Relaxed structures: amorphous Ge25As11Te35Se29

A learned potential made each cell by melting and quenching, and DFT then relaxed it at 0 K.

A cell of the glass, with its volume free (As10Ge24Se28Te34), relaxed in r2SCAN+rVV10:
96
Lattice="14.5149 0 0 0 14.5149 0 0 0 14.5149" pbc="T T T"
As 11.271 1.028 0.402
Te 2.698 9.087 0.449
Ge 2.929 2.949 0.476
Ge 0.24 9.911 0.577
Se 9.8 6.49 0.798
Te 7.141 13.566 0.943
Ge 10.176 4.157 1.207
Ge 6.956 10.837 1.162
Te 13.523 2.231 1.353
Te 2.19 5.276 1.405
Se 13.127 8.361 1.469
Te 0.09 12.153 1.949
Te 11.514 12.171 1.992
Ge 4.557 13.646 2.263
Te 8.114 3.112 2.39
Te 2.582 1.369 2.475
As 12.246 4.206 2.589
Te 8.601 12.223 2.91
Ge 12.064 9.823 2.993
Se 3.88 11.268 2.977
As 9.523 6.666 3.201
Se 7.137 7.124 3.393
Se 9.876 9.028 3.599
Te 1.501 4.073 3.828
As 11.768 0.603 4.002
Te 3.255 8.25 4.02
Se 4.808 4.407 4.45
Se 5.48 14.079 4.589
Ge 9.316 2.982 4.657
As 11.804 3.01 4.71
Te 1.081 6.778 4.798
Se 13.68 10.015 4.769
Te 14.023 14.211 5.02
Ge 4.49 12.013 5.106
Ge 6.66 5.683 5.226
Se 8.511 0.907 5.555
Ge 12.978 11.963 5.944
Se 2.582 1.738 6.104
Se 8.656 4.774 6.126
Te 10.389 12.137 6.073
As 10.732 0.238 6.23
Ge 4.501 8.568 6.282
Se 5.962 10.494 6.253
Ge 4.108 3.523 6.546
Te 2.605 12.592 6.903
Se 5.776 6.724 7.208
Te 10.866 8.928 7.228
Ge 4.52 0.276 7.529
Te 11.751 6.357 7.621
Se 5.951 2.756 7.823
Se 2.753 8.86 7.908
Se 2.857 4.552 8.335
Te 13.992 11.703 8.338
Ge 1.55 2.285 8.354
Se 10.558 3.257 8.559
As 3.696 10.913 8.737
Te 7.735 8.616 8.919
As 8.903 1.349 8.95
Ge 9.528 5.599 9.042
Te 6.726 13.473 8.993
Te 13.232 0.827 9.068
Ge 12.342 9.846 9.171
Te 14.151 7.917 9.579
Se 3.245 0.902 9.654
Ge 4.549 3.152 9.889
Se 13.89 4.404 9.863
Te 8.924 10.929 9.906
Te 10.836 14.272 10.094
As 12.186 2.787 10.402
Se 2.082 11.308 10.519
Te 5.328 8.697 10.65
Se 7.812 2.255 10.946
Se 11.119 10.2 11.204
Ge 6.951 0.076 11.304
Se 6.831 5.407 11.284
Ge 13.026 6.126 11.323
Ge 1.207 9.201 11.378
Te 10.496 6.01 11.533
Te 5.172 11.564 12.138
As 7.229 7.66 12.205
Ge 7.805 11.4 12.339
Se 8.827 13.565 12.425
Se 2.954 5.681 12.468
Ge 3.229 8.143 12.52
Te 13.907 10.485 12.72
Te 1.69 2.234 12.801
Ge 5.228 5.315 13.045
Te 4.982 14.272 12.984
Te 12.679 14.269 13.041
Ge 13.703 3.247 13.199
Se 10.452 2.949 13.674
Te 14.149 5.917 13.654
Se 8.737 10.043 13.97
Te 5.466 3.041 14.25
Se 6.029 7.201 14.272
Te 0.621 14.175 14.412

A cell of the glass, with its volume free (As12Ge25Se29Te35), relaxed in r2SCAN+rVV10:
101
Lattice="14.7136 0 0 0 14.7136 0 0 0 14.7136" pbc="T T T"
As 3.078 13.688 0.145
Te 8.193 10.964 0.238
Se 9.617 4.399 0.528
As 10.472 12.272 0.543
Te 1.432 9.838 0.85
As 7.292 14.684 1.023
Te 5.404 3.884 1.122
Se 4.799 7.78 1.379
Se 1.68 5.521 1.711
Se 9.227 7.577 1.742
Ge 11.209 8.951 1.85
Te 13.086 7.02 1.853
Te 9.797 0.797 1.974
Ge 4.515 11.415 1.997
Te 5.405 1.437 2.27
Te 12.973 3.37 2.5
Se 2.78 13.16 2.452
As 7.982 10.094 2.731
As 6.607 5.546 2.819
Ge 10.576 5.798 3.006
Ge 2.931 7.388 3.045
Se 13.79 13.946 3.1
Ge 0.553 4.363 3.371
Te 10.391 10.755 3.596
Te 6.702 12.363 3.684
Ge 14.042 1.465 3.864
Se 1.584 2.262 3.907
Te 8.304 3.837 3.942
Se 14.628 9.471 3.986
Ge 13.622 7.362 4.377
Te 4.649 5.76 4.594
Se 3.909 9.59 5.148
Se 11.337 7.526 5.287
Se 0.294 5.715 5.39
Ge 14.206 13.464 5.411
Ge 5.892 10.787 5.634
Te 10.308 0.361 5.733
Se 7.463 9.026 5.826
Te 7.439 0.45 5.998
Te 1.839 12.458 5.957
Te 4.665 2.602 6.146
Ge 0.141 10.489 6.114
Se 12.809 11.764 6.307
Te 13.426 1.022 6.403
Ge 5.158 7.809 6.492
As 7.881 3.84 6.559
Se 11.922 3.882 6.614
As 2.41 3.67 6.9
Ge 9.969 2.579 7.045
Ge 11.038 6 7.151
Ge 4.048 0.389 7.52
Se 8.695 5.912 7.518
Te 9.318 10.515 7.614
Se 5.545 11.869 7.743
Se 0.334 8.803 7.766
As 12.689 9.134 8.226
Te 3.429 5.69 8.376
As 7.918 14.46 8.487
Te 1.977 1.695 8.579
Ge 7.101 10.584 9.049
Te 12.07 6.893 9.355
Te 10.878 12.226 9.368
Te 9.484 1.677 9.481
Se 1.141 6.072 9.518
Te 5.761 0.718 9.693
Se 6.54 8.403 9.711
Te 0.027 12.02 9.835
Te 13.672 2.869 10.182
As 12.696 10.481 10.367
Te 6.669 3.29 10.484
Se 13.52 0.381 10.568
As 3.271 9.52 10.663
Te 7.115 12.162 11.129
Te 3.944 3.403 11.304
Se 10.053 4.374 11.338
Ge 1.857 7.53 11.25
Te 2.767 13.975 11.293
Ge 1.305 10.649 11.643
Ge 9.585 11.528 11.601
Se 9.851 9.199 11.67
Se 14.599 8.679 11.988
Ge 12.129 3.568 12.13
Ge 7.257 8.921 12.074
Ge 0.468 0.012 12.301
Se 4.423 9.816 12.747
Te 7.019 6.232 12.78
As 3.674 1.377 12.894
Se 10.516 13.19 13.011
Ge 9.49 5.731 13.231
Te 2.836 6.199 13.209
Te 11.682 7.223 13.254
Se 11.783 1.606 13.424
Te 7.463 1.306 13.459
Te 1.234 2.206 13.516
Se 13.245 5.177 13.483
Ge 1.661 11.837 13.836
Se 14.302 13.117 13.86
Ge 3.285 8.44 14.399
Ge 9.731 2.113 14.511
Se 5.269 12.758 14.648
Te 12.231 10.397 14.671

A cell of the glass, with its volume free (As10Ge25Se29Te35), relaxed in r2SCAN+rVV10:
99
Lattice="14.6849 0 0 0 14.6849 0 0 0 14.6849" pbc="T T T"
Se 8.656 5.713 0.103
As 11.005 6.434 0.06
Te 9.578 1.931 0.547
Se 2.458 0.942 0.621
Se 1.047 12.098 0.572
Ge 2.966 7.665 0.656
Se 1.914 5.515 0.778
Te 5.546 7.462 0.774
Ge 4.17 14.003 0.847
Se 12.094 4.653 1.163
Ge 0.159 9.982 1.181
Se 6.054 0.59 1.594
Se 10.475 8.129 1.764
Ge 8.722 4.073 1.881
Ge 12.647 13.224 1.978
Te 6.576 11.506 2.23
Te 13.421 1.31 2.388
Se 1.869 8.834 2.375
Te 3.949 12.181 2.701
Te 10.02 13.388 2.673
Te 6.381 3.856 3.021
Te 13.871 6.053 3.069
Ge 5.753 6.351 3.162
Te 13.278 10.466 3.18
Ge 12.236 8.048 3.315
Ge 10.918 1.351 3.646
Te 10.523 4.578 3.756
Te 0.381 14.248 3.847
Se 1.146 3.54 4.143
Se 4.186 1.487 4.213
Se 3.612 6.31 4.223
Te 7.513 7.938 4.218
Te 10.282 11.587 4.766
Ge 1.894 1.43 4.907
Se 7.45 14.468 5.027
Se 0.347 7.262 5.156
Se 11.282 7.925 5.55
Te 5.086 9.906 5.689
Ge 5.475 0.66 6.001
Te 11.859 0.853 6.152
Te 9.167 4.367 6.225
Ge 4.228 7.543 6.198
Ge 7.837 6.602 6.442
As 0.896 4.207 6.472
Ge 13.147 6.773 6.519
Te 1.203 11.858 6.462
Te 12.914 4.19 6.643
Ge 13.63 10.384 6.658
Ge 10.672 13.346 6.672
Se 4.054 13.716 6.985
Ge 8.334 13.874 7.183
Se 5.679 6.028 7.341
Te 1.388 1.752 7.408
Ge 3.111 10.338 7.387
Se 6 2.344 7.6
Se 7.364 11.743 7.698
Se 2.51 8.034 7.786
Se 8.833 8.212 7.916
As 12.263 12.07 8.096
Ge 5.411 12.736 8.665
Ge 7.471 0.89 8.779
Se 13.53 7.022 8.835
Ge 13.701 9.408 9.02
As 6.877 8.548 9.308
Te 14.128 13.414 9.277
As 9.589 1.985 9.497
Se 3.929 11.133 9.551
Te 13.037 2.407 9.655
Te 2.463 3.983 9.839
Te 7.448 4.779 9.777
Te 11.3 10.271 9.755
Se 6.213 14.25 10.339
Se 0.744 9.96 10.653
Te 7.757 10.684 10.686
Te 10.218 14.44 10.722
Te 11.237 4.976 10.898
Ge 0.63 2.486 10.994
Te 1.941 0.203 11.132
As 12.79 0.168 11.064
As 7.42 6.963 11.206
As 9.058 3.504 11.435
As 2.61 5.949 11.55
Te 10 7.434 11.554
Se 0.288 6.228 11.963
Te 6.059 2.048 12.457
Ge 0.603 8.531 12.525
Se 2.834 8.852 13.282
Te 7.729 9.662 13.311
Te 4.461 12.743 13.278
As 14.323 12.809 13.436
Te 14.447 2.692 13.479
Ge 0.898 0.324 13.57
Te 3.085 4.205 13.59
Te 5.874 4.553 13.712
Se 8.353 13.403 13.66
Se 13.579 8.937 14.129
Ge 6.669 11.815 14.301
Se 12.131 13.164 14.289
Ge 7.391 0.796 14.358

A cell of the glass, with its volume free (As12Ge25Se29Te35), relaxed in r2SCAN+rVV10:
101
Lattice="14.6122 0 0 0 14.6122 0 0 0 14.6122" pbc="T T T"
As 4.035 3.275 0.055
Ge 10.676 3.842 0.163
Se 5.178 6.969 0.2
Se 2.58 9.621 0.193
As 3.864 0.822 0.382
Se 12.834 2.812 0.408
Se 1.36 5.911 0.403
Ge 8.72 6.966 0.59
Ge 9.803 10.625 0.961
Te 11.13 6.132 1.404
Ge 6.023 0.669 1.532
Se 8.986 2.77 1.526
As 6.756 5.617 1.459
Se 8.091 9.106 1.545
Ge 3.317 6.564 1.64
Te 6.62 12.731 1.594
As 13.757 11.912 1.696
As 9.237 12.876 1.801
Se 12.583 13.985 2.057
Se 2.228 0.902 2.176
Te 11.965 10.008 2.239
Te 3.01 12.342 2.286
Ge 2.659 8.756 2.452
Te 13.712 4.727 2.942
Se 3.788 4.69 3.021
As 0.4 8.895 3.457
Te 4.455 10.282 3.462
Se 5.733 1.76 3.638
Se 6.953 6.813 3.56
Ge 3.498 1.106 4.242
Ge 9.247 11.987 4.163
Te 0.57 6.448 4.509
Ge 5.154 5.737 4.643
Ge 1.737 12.657 4.559
Te 0.021 0.014 4.789
Se 9.079 9.726 5.054
Te 8.421 1.235 5.235
Te 9.67 3.834 5.231
Te 11.141 0.542 5.441
Se 11.403 6.79 5.449
Se 11.198 12.575 5.425
Te 7.146 12.88 5.371
Se 2.606 2.903 5.497
Te 0.971 10.341 5.607
Ge 11.589 9.311 5.734
Se 3.558 13.769 5.721
Se 3.99 7.346 5.955
Se 5.71 4.04 6.213
Ge 1.001 1.601 6.73
Te 13.529 3.105 6.662
Ge 7.876 4.656 6.902
Se 8.059 7.12 6.995
Ge 8.294 11.115 7.157
Se 5.837 10.197 7.405
Ge 5.768 7.798 7.507
Ge 12.181 6.833 7.653
Te 5.563 0.803 7.814
Te 0.184 6.782 7.959
Se 12.88 13.81 8.158
As 11.448 1.103 8.285
Se 11.324 8.941 8.277
Te 2.506 12.576 8.533
Se 3.49 3.986 8.97
Se 11.372 4.971 8.982
Se 7.83 3.792 9.141
Te 9.176 14.587 9.221
Ge 13.798 3.874 9.321
Te 1.857 1.824 9.382
Ge 5.579 2.874 9.425
Ge 8.373 7.09 9.711
As 4.161 14.261 9.687
Te 5.62 6.898 9.932
Se 8.405 9.68 10.114
Ge 5.704 10.086 10.107
Se 6.202 12.693 10.141
Te 14.258 14.352 10.328
Ge 14.503 7.191 10.531
Te 12.502 1.857 10.898
Te 2.698 11.042 10.923
Te 13.049 9.33 10.964
Te 10.218 12.878 11.052
Te 2.332 7.571 11.328
Ge 11.155 6.102 11.359
As 5.273 2.048 11.792
Te 13.663 5.298 12.134
Te 3.131 3.502 12.184
Te 9.9 3.805 12.296
Ge 8.214 9.379 12.48
As 6.057 12.8 12.571
Se 8.078 7.048 12.815
Te 3.38 13.01 12.799
Te 5.868 10.247 13.212
Se 10.257 10.327 13.259
Te 10.212 14.361 13.387
Te 0.294 0.027 13.569
As 6.248 3.524 13.562
Te 14.086 11.77 13.65
Ge 1.36 7.919 13.729
Te 13.447 8.78 13.671
Ge 12.542 0.467 14.488
As 7.614 1.666 14.505

A cell of the glass, with its volume free (As10Ge25Se29Te35), relaxed in r2SCAN+rVV10:
99
Lattice="14.7707 0 0 0 14.7707 0 0 0 14.7707" pbc="T T T"
Te 4.061 0.421 0.003
Te 9.646 7.283 0.001
Se 1.146 7.262 0.176
Te 8.833 14.505 0.185
Te 6.941 6.973 0.292
Te 10.194 4.596 0.534
Ge 0.315 9.454 0.63
As 8.17 11.921 0.6
Se 5.792 12.012 0.575
Se 3.751 4.98 0.796
Se 11.771 1.671 0.904
Te 6.425 2.449 1.361
As 14.449 4.207 1.548
Ge 2.873 6.987 1.789
Se 4.102 8.971 1.8
Te 12.805 6.306 1.996
Se 12.058 12.589 2
Ge 10.716 14.569 1.952
Te 0.355 0.749 2.487
Ge 4.768 3.988 2.693
Ge 7.541 6.209 2.715
As 13.112 2.423 2.754
As 8.953 4.138 2.827
Ge 9.925 10.099 2.813
Se 8.166 11.815 2.957
Te 3.101 12.332 2.967
Se 6.655 0.612 3.138
Se 0.174 9.725 3.067
Ge 14.524 7.387 3.696
Ge 2.824 9.78 3.828
Se 5.646 5.705 4.077
Te 1.971 6.154 4.108
Se 3.511 2.637 4.2
Se 10.483 0.102 4.319
Ge 11.246 7.046 4.25
Te 8.495 8.09 4.252
Ge 11.685 12.793 4.355
Ge 5.591 1.708 4.94
Te 10.432 4.634 4.898
Ge 0.258 14.649 4.904
Te 10.619 10.698 5.363
Te 2.619 13.63 5.35
Se 13.693 12.799 5.612
Te 6.053 9.516 5.686
Se 7.117 3.201 6.01
Se 13.41 3.342 6.076
Te 13.401 7.414 6.105
Se 5.489 0.135 6.691
Ge 14.684 1.446 6.788
Te 1.872 10.61 6.92
Te 4.553 11.38 7.142
Te 2.527 7.945 7.295
Ge 14.203 5.139 7.422
Te 9.464 7.891 7.681
As 7.081 1.588 7.811
As 2.093 2.052 7.776
Ge 6.873 8.228 7.847
Te 1.893 4.645 8.087
Te 10.679 0.704 8.234
Te 5.94 5.797 8.215
Ge 13.249 0.307 8.49
Se 11.796 11.306 8.506
Se 1.655 13.818 8.694
Se 7.925 11.651 9.062
Se 5.437 2.68 9.29
Te 12.78 5.725 9.564
Ge 13.068 12.932 9.728
Ge 3.014 8.053 9.836
Te 13.687 8.315 9.871
Ge 6.717 9.732 9.853
As 1.526 1.064 10.009
Te 9.044 4.231 10.038
Ge 9.991 10.829 9.976
Se 9.751 8.446 10.179
Se 13.936 1.692 10.295
Te 4.187 10.497 10.27
Te 4.734 6.264 10.655
Te 0.54 12.088 10.661
Ge 10.358 0.638 10.82
Ge 7.184 2.661 10.922
Te 7.818 0.138 11.116
Se 4.406 0.194 11.112
Te 1.05 7.974 11.54
Ge 11.718 13.502 11.7
Te 10.812 3.032 11.781
Te 2.454 3.689 12.177
Se 7.046 9.124 12.151
Se 10.286 11.629 12.18
Ge 4.352 1.986 12.725
As 4.811 9.819 12.82
As 3.432 13.48 12.803
Se 6.217 3.505 12.916
As 5.567 12.17 12.976
Ge 14.174 11.497 13.09
Te 0.79 2.08 13.718
Se 13.044 13.622 13.655
Te 13.642 4.043 13.856
Se 13.041 9.606 14.257
Se 1.403 11.357 14.522

A cell of the glass, with its volume free (As12Ge25Se29Te35), relaxed in r2SCAN+rVV10:
101
Lattice="14.7973 0 0 0 14.7973 0 0 0 14.7973" pbc="T T T"
Ge 6.108 8.899 0.57
Te 10.919 4.013 0.703
Se 8.418 9.507 0.716
Se 2.455 7.212 1.166
As 2.393 14.639 1.199
As 9.193 5.914 1.255
Te 7.482 1.466 1.634
Ge 3.844 11.113 1.553
Se 1.491 10.744 1.689
Ge 0.686 12.978 1.813
Te 11.192 12.621 1.862
Te 12.307 10.111 1.975
Se 14.229 2.25 2.443
Te 4.461 13.518 2.354
Te 9.936 2.275 2.633
As 3.316 3.572 2.586
Ge 1.717 1.647 2.832
Ge 2.131 5.759 3.018
Te 5.253 9.402 2.975
Te 10.578 6.781 3.261
Se 14.621 6.039 3.496
Se 14.158 13.241 3.786
Ge 14.217 3.828 4.239
Te 6.713 4.476 4.205
Se 9.18 10.25 4.4
Ge 8.422 7.726 4.466
Te 9.554 14.326 4.889
Se 1.584 0.889 5.11
Te 4.973 0.855 5.15
Te 3.373 6.863 5.062
Se 14.496 9.748 5.231
Te 11.886 3.765 5.304
As 4.661 3.447 5.476
Ge 0.471 11.986 5.484
Se 6.282 12.481 5.451
Ge 11.234 9.32 5.598
As 2.924 12.084 5.885
Te 8.478 3.426 6.021
Te 1.139 3.172 6.134
Ge 7.219 14.661 6.056
Ge 7.906 10.983 6.269
Te 11.168 0.667 6.828
As 1.491 6.501 6.881
Te 12.2 5.953 6.986
Te 9.662 7.421 6.991
Ge 0.843 8.9 7.134
Se 3.073 9.963 7.07
Te 6.724 8.813 7.209
Se 11.645 11.132 7.231
Se 14.558 13.036 7.497
As 7.408 4.967 7.8
Ge 9.52 11.741 7.997
Te 5.106 3.696 8.053
Ge 2.081 13.015 8.052
Se 7.465 0.169 8.421
Ge 9.72 14.143 8.517
Te 3.225 0.462 8.686
Se 2.983 6.85 8.745
Se 13.433 1.7 8.886
Te 5.33 12.252 9.361
Te 9.128 3.937 9.516
Te 0.028 9.445 9.583
Ge 6.715 10.024 9.565
As 2.91 11.241 9.641
Te 12.22 8.644 9.66
Se 8.929 10.683 10.085
Se 1.481 3.847 10.294
As 1.27 6.233 10.442
Te 12.667 5.845 10.461
Ge 12.657 0.368 10.677
Ge 13.851 3.355 10.705
Se 14.025 13.204 10.792
Se 10.323 14.595 10.765
As 7.327 2.905 11.096
As 3.562 0.396 11.303
Te 5.494 4.789 11.31
Se 5.541 8.838 11.266
Te 9.259 7.048 11.959
Te 2.906 12.707 12.02
Ge 6.692 6.932 12.227
Se 1.531 1.269 12.262
Se 2.743 6.951 12.339
Se 13.131 1.775 12.515
Te 6.888 14.473 12.542
Ge 0.571 13.921 12.633
Te 11.402 11.162 12.665
Se 8.77 3.279 13.003
As 12.695 6.109 13.175
Se 13.749 8.197 13.61
Ge 8.401 1.145 14.024
Se 10.592 0.19 14.113
Te 14.532 4.508 14.135
Te 7.481 12.236 14.083
Ge 2.044 5.665 14.194
Se 4.609 10.361 14.19
Ge 10.042 12.67 14.296
Ge 9.734 7.743 14.443
Ge 11.747 9.258 14.364
Se 5.903 6.712 14.486
Te 13.792 13.615 14.736
Te 3.502 3.555 14.793
